Relaxed structures from a DFT study of Mg at the coincidence interface of Cu(111) with Si-terminated 3C-SiC(111)

They can include metastable forms and reference structures, such as a clean host or a free molecule. Learned potentials proposed many of the starting structures, and made any amorphous part.

A periodic cell (Cu107Mg), relaxed in r2SCAN:
108
Lattice="10.727 0 0 0 10.727 0 0 0 10.727" pbc="T T T"
Cu 3.582 0 0
Mg 7.153 -0.001 0.001
Cu 10.716 -0.001 0
Cu 1.786 1.787 0
Cu 5.326 1.823 0
Cu 8.977 1.826 0.001
Cu 0.014 3.591 0
Cu 3.561 3.589 0
Cu 7.15 3.566 0
Cu 1.788 5.363 0
Cu 5.364 5.363 0
Cu 8.937 5.364 0
Cu 0.014 7.136 0
Cu 3.561 7.136 0
Cu 7.15 7.161 0
Cu 1.788 8.94 0
Cu 5.325 8.903 -0.001
Cu 8.977 8.9 0.001
Cu 1.787 0 1.787
Cu 5.326 0.001 1.825
Cu 0.008 1.794 1.795
Cu 3.565 1.794 1.794
Cu 7.152 1.825 1.826
Cu 1.787 3.578 1.792
Cu 5.357 3.583 1.795
Cu 8.945 3.586 1.794
Cu 0.003 5.364 1.791
Cu 3.572 5.363 1.792
Cu 7.15 5.364 1.787
Cu 1.788 7.148 1.792
Cu 5.356 7.142 1.794
Cu 8.944 7.142 1.795
Cu 0.009 8.932 1.794
Cu 3.566 8.934 1.794
Cu 7.149 8.901 1.826
Cu 8.977 10.726 1.827
Cu 0.015 -0.001 3.591
Cu 3.561 0 3.59
Cu 7.151 -0.001 3.567
Cu 1.787 1.791 3.579
Cu 5.357 1.795 3.584
Cu 8.946 1.795 3.585
Cu 0.003 3.579 3.579
Cu 3.571 3.579 3.579
Cu 7.151 3.59 3.59
Cu 1.788 5.363 3.578
Cu 5.359 5.363 3.578
Cu 8.942 5.363 3.578
Cu 0.003 7.147 3.579
Cu 3.572 7.147 3.579
Cu 7.15 7.136 3.59
Cu 1.788 8.935 3.579
Cu 5.356 8.933 3.584
Cu 8.944 8.932 3.584
Cu 1.788 0 5.364
Cu 5.363 -0.001 5.364
Cu 8.938 0 5.363
Cu 0.003 1.791 5.363
Cu 3.572 1.791 5.364
Cu 7.151 1.787 5.364
Cu 1.787 3.578 5.363
Cu 5.359 3.579 5.364
Cu 8.943 3.579 5.363
Cu 0.002 5.363 5.363
Cu 3.572 5.363 5.363
Cu 7.151 5.363 5.364
Cu 1.788 7.148 5.363
Cu 5.359 7.148 5.364
Cu 8.942 7.147 5.363
Cu 0.003 8.934 5.363
Cu 3.572 8.935 5.364
Cu 7.151 8.939 5.363
Cu 0.015 0 7.136
Cu 3.561 -0.001 7.138
Cu 1.787 1.791 7.148
Cu 5.357 1.794 7.142
Cu 8.945 1.794 7.141
Cu 0.003 3.579 7.148
Cu 3.572 3.579 7.148
Cu 7.151 3.591 7.137
Cu 1.788 5.363 7.149
Cu 5.359 5.363 7.149
Cu 8.943 5.363 7.148
Cu 0.003 7.147 7.148
Cu 3.572 7.147 7.148
Cu 7.151 7.136 7.137
Cu 1.787 8.935 7.148
Cu 5.357 8.933 7.143
Cu 8.945 8.932 7.141
Cu 7.151 -0.001 7.159
Cu 1.786 0 8.94
Cu 5.326 0 8.902
Cu 0.007 1.794 8.933
Cu 3.566 1.795 8.933
Cu 7.152 1.824 8.902
Cu 1.787 3.579 8.936
Cu 5.357 3.584 8.933
Cu 8.945 3.585 8.933
Cu 0.003 5.363 8.936
Cu 3.572 5.363 8.936
Cu 7.151 5.364 8.94
Cu 1.787 7.148 8.935
Cu 5.356 7.142 8.934
Cu 8.946 7.142 8.933
Cu 0.008 8.932 8.933
Cu 3.566 8.933 8.932
Cu 7.151 8.901 8.901
Cu 8.976 10.726 8.9

A periodic cell (Cu108Mg), relaxed in r2SCAN:
109
Lattice="10.727 0 0 0 10.727 0 0 0 10.727" pbc="T T T"
Cu 0.071 7.189 0.073
Cu 3.502 7.19 0.071
Mg 1.787 0.061 1.787
Cu 5.423 0.123 1.787
Cu 8.878 0.122 1.787
Cu 7.149 1.829 1.786
Cu 3.619 1.885 1.786
Cu 10.681 1.884 1.788
Cu 1.786 3.629 1.787
Cu 5.461 3.567 1.786
Cu 8.838 3.564 1.786
Cu 3.836 5.26 1.785
Cu 10.458 5.257 1.786
Cu 7.151 5.407 1.786
Cu 1.781 6.117 1.787
Cu 5.399 7.189 1.786
Cu 8.901 7.19 1.786
Cu 1.791 8.218 1.784
Cu 7.149 9.002 1.787
Cu 3.853 9.101 1.787
Cu 10.453 9.1 1.787
Cu 0.071 7.189 3.502
Cu 3.501 7.188 3.5
Cu 3.635 0.082 3.635
Cu 7.15 0.052 3.6
Cu 10.666 0.081 3.636
Cu 5.389 1.844 3.607
Cu 8.911 1.844 3.608
Cu 1.786 1.885 3.619
Cu 3.613 3.604 3.614
Cu 7.15 3.626 3.609
Cu 10.686 3.605 3.615
Cu 5.397 5.416 3.613
Cu 8.902 5.416 3.614
Cu 7.15 7.201 3.583
Cu 5.399 8.984 3.616
Cu 8.901 8.984 3.615
Cu 1.787 5.26 3.84
Cu 1.785 9.1 3.849
Cu 5.391 0.047 5.391
Cu 8.908 0.047 5.391
Cu 1.787 0.122 5.423
Cu 3.607 1.844 5.39
Cu 7.15 1.84 5.384
Cu 10.693 1.844 5.39
Cu 5.383 3.632 5.383
Cu 8.916 3.632 5.384
Cu 3.615 5.416 5.398
Cu 7.149 5.428 5.381
Cu 10.686 5.416 5.398
Cu 1.786 7.189 5.399
Cu 5.353 7.2 5.353
Cu 8.947 7.2 5.354
Cu 3.615 8.984 5.399
Cu 7.15 8.974 5.381
Cu 10.684 8.984 5.4
Cu 1.786 3.566 5.462
Cu 7.15 0.041 7.149
Cu 3.6 0.051 7.149
Cu 1.787 1.83 7.149
Cu 5.383 1.839 7.149
Cu 3.609 3.626 7.15
Cu 7.15 3.636 7.15
Cu 5.382 5.429 7.15
Cu 3.583 7.201 7.15
Cu 10.716 7.201 7.15
Cu 5.381 8.973 7.149
Cu 8.919 8.974 7.15
Cu 10.7 0.052 7.15
Cu 8.916 1.839 7.15
Cu 10.691 3.626 7.15
Cu 1.786 5.407 7.15
Cu 8.918 5.428 7.15
Cu 7.15 7.201 7.15
Cu 1.786 9.002 7.15
Cu 1.786 3.565 8.838
Cu 5.391 0.047 8.908
Cu 8.909 0.047 8.909
Cu 1.786 0.123 8.877
Cu 3.607 1.843 8.91
Cu 7.15 1.839 8.916
Cu 10.694 1.844 8.91
Cu 5.384 3.631 8.915
Cu 8.916 3.631 8.916
Cu 3.614 5.415 8.901
Cu 7.15 5.428 8.918
Cu 10.686 5.415 8.903
Cu 1.786 7.189 8.901
Cu 5.354 7.2 8.946
Cu 8.947 7.2 8.947
Cu 3.616 8.984 8.9
Cu 7.151 8.975 8.919
Cu 10.683 8.983 8.9
Cu 1.784 9.1 10.448
Cu 1.788 5.259 10.461
Cu 3.634 0.08 10.665
Cu 7.15 0.052 10.7
Cu 10.665 0.082 10.665
Cu 5.389 1.843 10.693
Cu 8.91 1.843 10.693
Cu 1.787 1.884 10.682
Cu 3.614 3.603 10.684
Cu 7.149 3.626 10.69
Cu 10.686 3.603 10.685
Cu 5.397 5.415 10.686
Cu 8.902 5.415 10.685
Cu 7.149 7.202 10.716
Cu 5.4 8.985 10.684
Cu 8.901 8.984 10.685

A periodic cell (C36Cu90MgSi36), relaxed in r2SCAN with the first 31 atoms held:
163
Lattice="8.8487 2.1895 0 -6.3205 6.5684 0 0 0 24.6907" pbc="T T T"
Si -6.311 6.565 21.035
Si -2.102 2.193 21.056
Si 0.854 2.906 21.062
Si 3.801 3.646 21.059
Si -4.214 4.379 21.062
Si -1.255 5.106 21.078
Si 1.691 5.828 21.056
Si -3.354 7.295 21.056
Si -0.404 8.031 21.062
C 4.23 1.941 21.624
C 2.111 4.128 21.624
C 5.064 4.869 21.624
C 1.278 1.195 21.674
C 7.186 2.686 21.674
C -0.829 3.401 21.689
C -2.945 5.589 21.689
C 0.008 6.327 21.689
C 2.941 7.057 21.674
Cu 1.317 2.078 23.549
Cu -1.25 2.238 23.498
Cu 6.401 2.279 23.549
Cu -0.014 4.308 23.487
Cu -2.566 4.429 23.487
Cu -3.741 6.535 23.498
Cu 1.226 6.544 23.498
Cu -6.311 6.565 23.499
Cu -1.185 6.579 23.487
Cu 3.686 6.581 23.549
Cu 3.895 2.175 23.578
Cu 2.481 4.3 23.578
Cu 5.029 4.463 23.578
Cu 0.012 1.439 0.898
Cu 2.575 1.446 0.905
Cu 5.117 1.445 0.899
Cu -1.26 3.638 0.874
Cu 1.274 3.606 0.899
Cu 3.82 3.635 0.917
Cu 6.339 3.651 0.906
Cu -5.025 5.842 0.899
Cu -2.486 5.843 0.872
Cu 0.036 5.801 0.873
Cu 2.547 5.807 0.908
Cu 5.068 5.854 0.901
Cu 1.306 8.001 0.897
Cu -1.216 5.082 2.941
Cu 1.316 0.707 2.96
Cu -2.486 2.899 2.956
Cu 0.039 2.89 2.953
Cu 2.576 2.89 2.968
Cu 5.111 2.893 2.966
Cu 7.634 2.892 2.96
Cu -3.74 5.095 2.955
Cu 1.311 5.073 2.959
Cu 3.84 5.087 2.97
Cu -2.467 7.273 2.953
Cu 0.06 7.264 2.952
Cu 2.581 7.272 2.962
Cu 6.396 2.148 5.015
Cu -1.198 2.156 5.015
Cu 1.329 2.151 5.016
Cu 3.867 2.151 5.013
Cu -2.459 4.34 5.016
Cu 0.064 4.338 5.018
Cu 2.597 4.333 5.02
Cu 5.124 4.342 5.02
Cu -6.248 6.53 5.015
Cu -3.714 6.535 5.013
Cu -1.187 6.527 5.015
Cu 1.338 6.521 5.019
Cu 3.865 6.531 5.019
Cu 0.089 1.408 7.066
Cu 2.627 1.412 7.066
Cu 5.156 1.412 7.071
Cu -1.18 3.598 7.091
Cu 1.347 3.592 7.077
Cu 3.882 3.595 7.082
Cu 6.412 3.607 7.065
Cu -4.959 5.791 7.062
Cu -2.43 5.782 7.072
Cu 0.093 5.781 7.087
Cu 2.62 5.774 7.077
Cu 5.139 5.787 7.09
Cu 1.36 7.971 7.063
Cu 1.387 0.679 9.112
Cu 0.089 2.843 9.142
Cu 2.632 2.855 9.14
Cu 5.188 2.873 9.128
Cu 7.691 2.855 9.103
Cu 1.375 5.019 9.148
Cu -3.675 5.062 9.133
Cu -2.393 7.224 9.116
Cu 0.125 7.228 9.133
Cu 2.654 7.228 9.101
Cu -2.442 2.871 9.159
Cu -1.146 5.037 9.165
Cu 3.894 5.03 9.169
Cu -6.2 6.502 11.12
Cu -1.218 2.093 11.196
Cu 1.304 2.133 11.221
Cu 6.499 2.051 11.211
Cu -3.684 6.526 11.203
Cu 1.465 6.456 11.166
Cu 3.975 6.53 11.187
Mg 3.962 2.092 11.338
Cu 0.14 4.265 11.269
Cu 2.67 4.333 11.338
Cu -2.38 4.358 11.264
Cu -1.053 6.426 11.254
Cu 5.198 4.362 11.351
Si 8.83 2.198 13.449
Si -1.274 5.117 13.436
Si -0.423 8.011 13.445
Si 0.84 2.945 13.451
Si 3.786 3.717 13.501
Si -4.197 4.394 13.458
Si 6.736 4.375 13.452
Si 1.685 5.851 13.452
Si -3.426 7.277 13.469
C 4.188 1.96 14.05
C 1.234 1.231 14.12
C 7.147 2.672 14.113
C -0.852 3.414 14.109
C 2.094 4.158 14.137
C 5.068 4.89 14.14
C -2.948 5.603 14.134
C -0.005 6.323 14.117
C 2.954 7.065 14.106
Si 1.252 1.225 16.008
Si 4.204 1.954 15.987
Si 7.157 2.676 16.004
Si -0.847 3.411 16.009
Si 2.103 4.147 16.025
Si 5.06 4.876 16.028
Si -2.95 5.602 16.018
Si -0.002 6.327 16.008
Si 2.952 7.061 16.003
C -0.431 1.707 16.633
C 2.524 2.437 16.628
C 5.472 3.163 16.627
C -2.526 3.902 16.65
C 0.415 4.626 16.644
C 3.371 5.361 16.641
C -4.638 6.091 16.632
C -1.686 6.823 16.63
C 1.264 7.544 16.629
Si -0.422 1.705 18.524
Si 2.533 2.432 18.529
Si 5.478 3.163 18.529
Si -2.526 3.898 18.542
Si 0.421 4.621 18.539
Si 3.372 5.355 18.535
Si -4.633 6.084 18.524
Si -1.68 6.818 18.533
Si 1.267 7.542 18.522
C 0.003 0.001 19.144
C 3.795 3.65 19.145
C 5.91 1.462 19.154
C -2.101 2.191 19.152
C 0.844 2.912 19.154
C -4.215 4.387 19.157
C -1.261 5.113 19.171
C 1.684 5.843 19.154
C -3.368 7.294 19.151

A periodic cell (C36Cu90MgSi36), relaxed in r2SCAN with the first 31 atoms held:
163
Lattice="8.8487 2.1895 0 -6.3205 6.5684 0 0 0 24.6907" pbc="T T T"
Si -6.311 6.565 21.035
Si -2.102 2.193 21.056
Si 0.854 2.906 21.062
Si 3.801 3.646 21.059
Si -4.214 4.379 21.062
Si -1.255 5.106 21.078
Si 1.691 5.828 21.056
Si -3.354 7.295 21.056
Si -0.404 8.031 21.062
C 4.23 1.941 21.624
C 2.111 4.128 21.624
C 5.064 4.869 21.624
C 1.278 1.195 21.674
C 7.186 2.686 21.674
C -0.829 3.401 21.689
C -2.945 5.589 21.689
C 0.008 6.327 21.689
C 2.941 7.057 21.674
Cu 1.317 2.078 23.549
Cu -1.25 2.238 23.498
Cu 6.401 2.279 23.549
Cu -0.014 4.308 23.487
Cu -2.566 4.429 23.487
Cu -3.741 6.535 23.498
Cu 1.226 6.544 23.498
Cu -6.311 6.565 23.499
Cu -1.185 6.579 23.487
Cu 3.686 6.581 23.549
Cu 3.895 2.175 23.578
Cu 2.481 4.3 23.578
Cu 5.029 4.463 23.578
Cu -0.006 1.435 0.898
Cu 2.559 1.441 0.905
Cu 5.101 1.439 0.899
Cu -1.276 3.633 0.873
Cu 1.258 3.601 0.899
Cu 3.803 3.63 0.916
Cu 6.321 3.646 0.908
Cu -5.041 5.837 0.899
Cu -2.502 5.838 0.872
Cu 0.021 5.797 0.873
Cu 2.531 5.803 0.906
Cu 5.052 5.849 0.9
Cu 1.288 7.997 0.899
Cu -1.248 5.076 2.94
Cu 1.282 0.698 2.96
Cu -2.516 2.893 2.954
Cu 0.007 2.881 2.954
Cu 2.544 2.88 2.967
Cu 5.078 2.883 2.967
Cu 7.601 2.883 2.961
Cu -3.772 5.084 2.952
Cu 1.28 5.065 2.955
Cu 3.808 5.078 2.967
Cu -2.5 7.265 2.954
Cu 0.027 7.255 2.955
Cu 2.548 7.263 2.961
Cu -1.246 2.143 5.017
Cu 1.284 2.138 5.016
Cu 3.819 2.138 5.017
Cu 6.345 2.136 5.018
Cu -2.505 4.332 5.016
Cu 0.015 4.329 5.012
Cu 2.55 4.32 5.016
Cu 5.082 4.333 5.01
Cu -3.763 6.515 5.007
Cu -1.238 6.519 5.02
Cu 1.289 6.507 5.018
Cu 3.815 6.516 5.016
Cu 2.551 8.707 5.014
Cu 0.031 1.393 7.067
Cu 2.566 1.379 7.062
Cu 5.085 1.403 7.09
Cu -1.245 3.585 7.088
Cu 1.278 3.577 7.073
Cu 3.836 3.59 7.075
Cu 6.35 3.591 7.069
Cu 2.553 5.748 7.077
Cu -5.026 5.765 7.057
Cu -2.494 5.77 7.086
Cu 0.021 5.768 7.082
Cu 5.081 5.779 7.079
Cu 1.295 7.952 7.057
Cu 1.278 0.615 9.107
Cu 7.61 2.822 9.1
Cu -2.536 2.853 9.15
Cu 1.268 5.03 9.147
Cu -3.748 5.056 9.14
Cu 0.053 7.205 9.132
Cu 2.562 7.202 9.101
Cu -0.028 2.804 9.15
Cu 5.141 2.847 9.159
Cu -1.226 5.001 9.175
Cu 3.829 5.073 9.161
Cu -2.428 7.187 9.158
Mg 2.579 2.826 9.273
Cu 2.53 8.661 11.121
Cu 6.334 2.01 11.195
Cu -1.342 2.055 11.184
Cu 1.358 6.435 11.177
Cu 3.876 6.516 11.205
Cu -3.76 6.554 11.183
Cu 1.187 2.061 11.312
Cu 0.019 4.239 11.264
Cu -2.509 4.301 11.273
Cu 5.045 4.257 11.298
Cu -1.198 6.422 11.262
Cu 3.849 2.064 11.472
Cu 2.54 4.302 11.454
Si 0.002 0.018 13.444
Si -2.098 2.192 13.444
Si -4.186 4.392 13.447
Si -1.258 5.12 13.43
Si 2.936 0.742 13.461
Si 0.839 2.965 13.476
Si 3.811 3.663 13.492
Si 1.709 5.865 13.457
Si -0.42 8.018 13.453
C 1.259 1.244 14.109
C 4.217 1.949 14.114
C 7.162 2.678 14.106
C -0.848 3.423 14.119
C 2.12 4.159 14.124
C 5.074 4.879 14.12
C -2.938 5.613 14.114
C 0.012 6.325 14.113
C 2.973 7.076 14.108
Si 1.267 1.232 16.006
Si 4.219 1.952 16.018
Si 7.168 2.679 16
Si -0.84 3.416 16.011
Si 2.119 4.15 16.023
Si 5.068 4.873 16.017
Si -2.94 5.607 16.009
Si 0.01 6.329 16.007
Si 2.964 7.067 16.001
C -0.419 1.71 16.629
C 2.534 2.441 16.636
C 5.486 3.168 16.635
C -2.522 3.905 16.642
C 0.428 4.628 16.641
C 3.382 5.365 16.637
C -4.626 6.096 16.629
C -1.674 6.818 16.639
C 1.275 7.547 16.627
Si -0.415 1.706 18.522
Si 2.537 2.435 18.534
Si 5.487 3.167 18.532
Si -2.522 3.899 18.538
Si 0.429 4.622 18.538
Si 3.379 5.357 18.533
Si -4.626 6.087 18.522
Si -1.673 6.815 18.537
Si 1.273 7.544 18.521
C 0.008 0.002 19.142
C 3.801 3.652 19.146
C 5.916 1.463 19.154
C -2.094 2.194 19.152
C 0.848 2.914 19.155
C -4.21 4.389 19.155
C -1.255 5.111 19.17
C 1.69 5.844 19.152
C -3.362 7.295 19.152

A periodic cell (C36Cu90MgSi36), relaxed in r2SCAN with the first 31 atoms held:
163
Lattice="8.8487 2.1895 0 -6.3205 6.5684 0 0 0 24.6907" pbc="T T T"
Si -6.311 6.565 21.035
Si -2.102 2.193 21.056
Si 0.854 2.906 21.062
Si 3.801 3.646 21.059
Si -4.214 4.379 21.062
Si -1.255 5.106 21.078
Si 1.691 5.828 21.056
Si -3.354 7.295 21.056
Si -0.404 8.031 21.062
C 4.23 1.941 21.624
C 2.111 4.128 21.624
C 5.064 4.869 21.624
C 1.278 1.195 21.674
C 7.186 2.686 21.674
C -0.829 3.401 21.689
C -2.945 5.589 21.689
C 0.008 6.327 21.689
C 2.941 7.057 21.674
Cu 1.317 2.078 23.549
Cu -1.25 2.238 23.498
Cu 6.401 2.279 23.549
Cu -0.014 4.308 23.487
Cu -2.566 4.429 23.487
Cu -3.741 6.535 23.498
Cu 1.226 6.544 23.498
Cu -6.311 6.565 23.499
Cu -1.185 6.579 23.487
Cu 3.686 6.581 23.549
Cu 3.895 2.175 23.578
Cu 2.481 4.3 23.578
Cu 5.029 4.463 23.578
Cu -0.002 1.447 0.896
Cu 2.564 1.454 0.905
Cu 5.106 1.452 0.9
Cu -1.273 3.646 0.873
Cu 1.262 3.612 0.898
Cu 3.808 3.642 0.917
Cu 6.326 3.659 0.907
Cu -5.036 5.85 0.896
Cu 0.025 5.808 0.872
Cu 2.536 5.814 0.903
Cu -2.496 5.851 0.871
Cu 5.057 5.862 0.899
Cu 1.293 8.009 0.896
Cu -3.761 5.113 2.949
Cu -1.237 5.099 2.94
Cu 1.29 0.722 2.954
Cu -2.51 2.916 2.957
Cu 0.013 2.903 2.953
Cu 2.554 2.903 2.967
Cu 5.087 2.908 2.97
Cu 7.608 2.906 2.958
Cu 1.289 5.086 2.951
Cu 3.818 5.101 2.967
Cu -2.489 7.29 2.955
Cu 0.038 7.279 2.952
Cu 2.559 7.286 2.952
Cu -1.241 2.174 5.013
Cu 1.294 2.169 5.012
Cu 3.833 2.174 5.024
Cu 6.357 2.17 5.021
Cu -2.493 4.371 5.014
Cu 0.033 4.358 5.01
Cu 2.566 4.352 5.014
Cu 5.088 4.365 5.024
Cu -6.286 6.546 5.003
Cu 1.307 6.54 5.005
Cu -3.751 6.563 5.007
Cu -1.221 6.554 5.015
Cu 3.836 6.557 5.006
Cu 0.033 1.421 7.042
Cu 2.591 5.807 7.048
Cu 2.58 1.449 7.08
Cu 5.11 1.444 7.096
Cu -1.226 3.628 7.072
Cu 1.31 3.612 7.068
Cu 3.838 3.625 7.1
Cu 6.354 3.633 7.083
Cu -5.004 5.824 7.052
Cu -2.483 5.837 7.069
Cu 0.051 5.809 7.066
Cu 5.103 5.825 7.084
Cu 1.311 7.988 7.054
Cu 1.32 0.714 9.102
Cu 0.037 2.846 9.093
Cu 7.618 2.86 9.089
Cu -3.73 5.115 9.127
Cu -1.228 5.097 9.116
Cu 1.35 5.066 9.091
Cu 0.07 7.236 9.145
Cu 2.606 7.264 9.087
Cu -2.484 2.914 9.161
Cu 2.58 2.895 9.184
Cu 5.11 2.903 9.179
Cu 3.86 5.085 9.154
Cu -2.456 7.299 9.159
Cu -6.264 6.537 11.111
Cu -1.284 2.057 11.16
Cu 6.359 2.057 11.201
Cu 1.291 2.152 11.247
Mg 0.063 4.324 11.22
Cu 1.426 6.518 11.168
Cu -3.741 6.604 11.189
Cu 3.92 6.577 11.188
Cu 5.145 4.336 11.34
Cu -2.5 4.384 11.271
Cu 2.679 4.372 11.306
Cu -1.235 6.538 11.285
Cu 3.84 2.172 11.361
Si -2.096 2.183 13.431
Si 2.529 8.752 13.443
Si 2.936 0.737 13.457
Si 0.865 2.903 13.488
Si 3.803 3.655 13.47
Si -4.192 4.382 13.452
Si -1.306 5.141 13.475
Si 1.698 5.839 13.451
Si -0.429 8.01 13.45
C 1.259 1.206 14.13
C 4.213 1.945 14.114
C 7.162 2.668 14.098
C -0.838 3.42 14.089
C 2.118 4.138 14.126
C 5.074 4.868 14.112
C -2.966 5.612 14.143
C 0.004 6.319 14.12
C 2.962 7.052 14.106
Si 1.266 1.214 16.016
Si 4.216 1.946 16.015
Si 7.165 2.672 15.996
Si -0.837 3.411 16
Si 2.117 4.138 16.02
Si 5.067 4.864 16.011
Si -2.951 5.602 16.025
Si 0.007 6.323 16.013
Si 2.959 7.054 16.003
C -0.422 1.705 16.624
C 2.531 2.431 16.639
C 5.485 3.16 16.633
C -2.521 3.895 16.637
C 0.427 4.62 16.639
C 3.381 5.354 16.636
C -4.635 6.083 16.643
C -1.678 6.812 16.643
C 1.272 7.541 16.627
Si -0.417 1.703 18.52
Si 2.536 2.429 18.534
Si 5.486 3.162 18.531
Si -2.522 3.893 18.537
Si 0.427 4.617 18.537
Si 3.378 5.351 18.532
Si -4.63 6.08 18.529
Si -1.675 6.812 18.539
Si 1.271 7.54 18.521
C 3.8 3.647 19.146
C -6.315 6.568 19.144
C -2.095 2.19 19.152
C 0.847 2.91 19.154
C -4.21 4.382 19.156
C -1.256 5.107 19.17
C 1.689 5.84 19.151
C -3.365 7.291 19.154
C -0.406 8.028 19.155

A periodic cell (C36Cu90MgSi36), relaxed in r2SCAN with the first 31 atoms held:
163
Lattice="8.8487 2.1895 0 -6.3205 6.5684 0 0 0 24.6907" pbc="T T T"
Si -6.311 6.565 21.035
Si -2.102 2.193 21.056
Si 0.854 2.906 21.062
Si 3.801 3.646 21.059
Si -4.214 4.379 21.062
Si -1.255 5.106 21.078
Si 1.691 5.828 21.056
Si -3.354 7.295 21.056
Si -0.404 8.031 21.062
C 4.23 1.941 21.624
C 2.111 4.128 21.624
C 5.064 4.869 21.624
C 1.278 1.195 21.674
C 7.186 2.686 21.674
C -0.829 3.401 21.689
C -2.945 5.589 21.689
C 0.008 6.327 21.689
C 2.941 7.057 21.674
Cu 1.317 2.078 23.549
Cu -1.25 2.238 23.498
Cu 6.401 2.279 23.549
Cu -0.014 4.308 23.487
Cu -2.566 4.429 23.487
Cu -3.741 6.535 23.498
Cu 1.226 6.544 23.498
Cu -6.311 6.565 23.499
Cu -1.185 6.579 23.487
Cu 3.686 6.581 23.549
Cu 3.895 2.175 23.578
Cu 2.481 4.3 23.578
Cu 5.029 4.463 23.578
Cu 0.003 1.443 0.896
Cu 2.567 1.449 0.904
Cu 5.109 1.447 0.898
Cu -1.271 3.641 0.872
Cu 1.266 3.609 0.9
Cu 3.811 3.638 0.917
Cu 6.329 3.653 0.905
Cu -5.033 5.844 0.898
Cu -2.495 5.845 0.873
Cu 0.027 5.803 0.873
Cu 2.538 5.81 0.909
Cu 5.059 5.857 0.901
Cu 1.297 8.003 0.897
Cu -1.234 5.087 2.942
Cu 1.298 0.714 2.957
Cu -2.506 2.902 2.953
Cu 0.017 2.897 2.951
Cu 2.559 2.896 2.968
Cu 5.093 2.897 2.966
Cu 7.618 2.898 2.954
Cu -3.759 5.1 2.955
Cu 1.293 5.078 2.959
Cu 3.821 5.092 2.972
Cu -2.485 7.279 2.952
Cu 0.043 7.268 2.951
Cu 2.563 7.277 2.962
Cu -1.23 2.162 5.013
Cu 1.296 2.165 5.007
Cu 3.841 2.159 5.014
Cu 6.378 2.159 5.004
Cu -2.488 4.342 5.01
Cu 0.036 4.347 5.023
Cu 2.569 4.34 5.026
Cu 5.092 4.345 5.022
Cu -6.27 6.539 5.011
Cu -3.74 6.545 5.009
Cu -1.214 6.536 5.012
Cu 1.311 6.527 5.019
Cu 3.837 6.539 5.022
Cu 0.043 1.421 7.057
Cu 2.573 1.436 7.053
Cu 5.141 1.435 7.057
Cu -1.218 3.605 7.091
Cu 1.308 3.604 7.087
Cu 3.842 3.595 7.104
Cu 6.369 3.617 7.07
Cu -4.983 5.807 7.065
Cu -2.466 5.781 7.061
Cu 0.049 5.795 7.094
Cu 2.584 5.784 7.078
Cu 5.1 5.79 7.087
Cu 1.337 7.983 7.053
Cu 1.289 0.683 9.108
Cu 0.05 2.839 9.147
Cu 7.623 2.865 9.1
Cu -3.735 5.04 9.141
Cu 0.141 7.234 9.13
Cu 2.622 7.237 9.101
Cu -2.479 2.891 9.157
Cu 2.568 2.901 9.178
Cu 5.137 2.931 9.169
Cu -1.159 5.018 9.182
Cu 1.333 5.035 9.153
Cu 3.842 5.049 9.173
Mg -2.431 7.268 9.214
Cu 2.562 8.694 11.119
Cu 6.359 2.046 11.188
Cu -1.261 2.093 11.191
Cu 1.296 2.142 11.224
Cu 1.416 6.452 11.174
Cu 3.918 6.523 11.205
Cu 0.08 4.272 11.28
Cu 2.631 4.308 11.339
Cu 5.133 4.304 11.34
Cu -2.448 4.354 11.261
Cu -3.779 6.535 11.257
Cu -1.113 6.451 11.331
Cu 3.861 2.107 11.465
Si 0.002 0.004 13.443
Si 0.837 2.947 13.449
Si 6.746 4.373 13.445
Si -1.265 5.108 13.445
Si 2.937 0.745 13.475
Si 3.798 3.667 13.482
Si -4.192 4.39 13.455
Si 1.7 5.849 13.451
Si -0.43 8.015 13.455
C 1.253 1.235 14.11
C 4.213 1.953 14.118
C 7.16 2.669 14.102
C -0.849 3.409 14.116
C 2.109 4.148 14.121
C 5.069 4.875 14.119
C -2.942 5.61 14.121
C 0.006 6.321 14.113
C 2.963 7.063 14.11
Si 1.262 1.226 16.005
Si 4.215 1.951 16.02
Si 7.164 2.674 15.999
Si -0.842 3.409 16.01
Si 2.112 4.143 16.017
Si 5.064 4.869 16.016
Si -2.945 5.603 16.014
Si 0.005 6.326 16.009
Si 2.958 7.059 16.002
C -0.423 1.704 16.629
C 2.529 2.437 16.637
C 5.484 3.164 16.635
C -2.524 3.899 16.642
C 0.423 4.623 16.64
C 3.377 5.358 16.637
C -4.632 6.09 16.63
C -1.678 6.816 16.64
C 1.271 7.542 16.628
Si -0.417 1.703 18.522
Si 2.534 2.432 18.533
Si 5.485 3.164 18.533
Si -2.524 3.896 18.539
Si 0.426 4.619 18.537
Si 3.376 5.353 18.532
Si -4.629 6.084 18.522
Si -1.675 6.813 18.538
Si 1.271 7.541 18.521
C 3.799 3.649 19.146
C -6.314 6.568 19.143
C -2.096 2.192 19.153
C 0.846 2.911 19.155
C -4.212 4.386 19.155
C -1.257 5.109 19.17
C 1.688 5.842 19.152
C -3.365 7.293 19.152
C -0.407 8.03 19.155
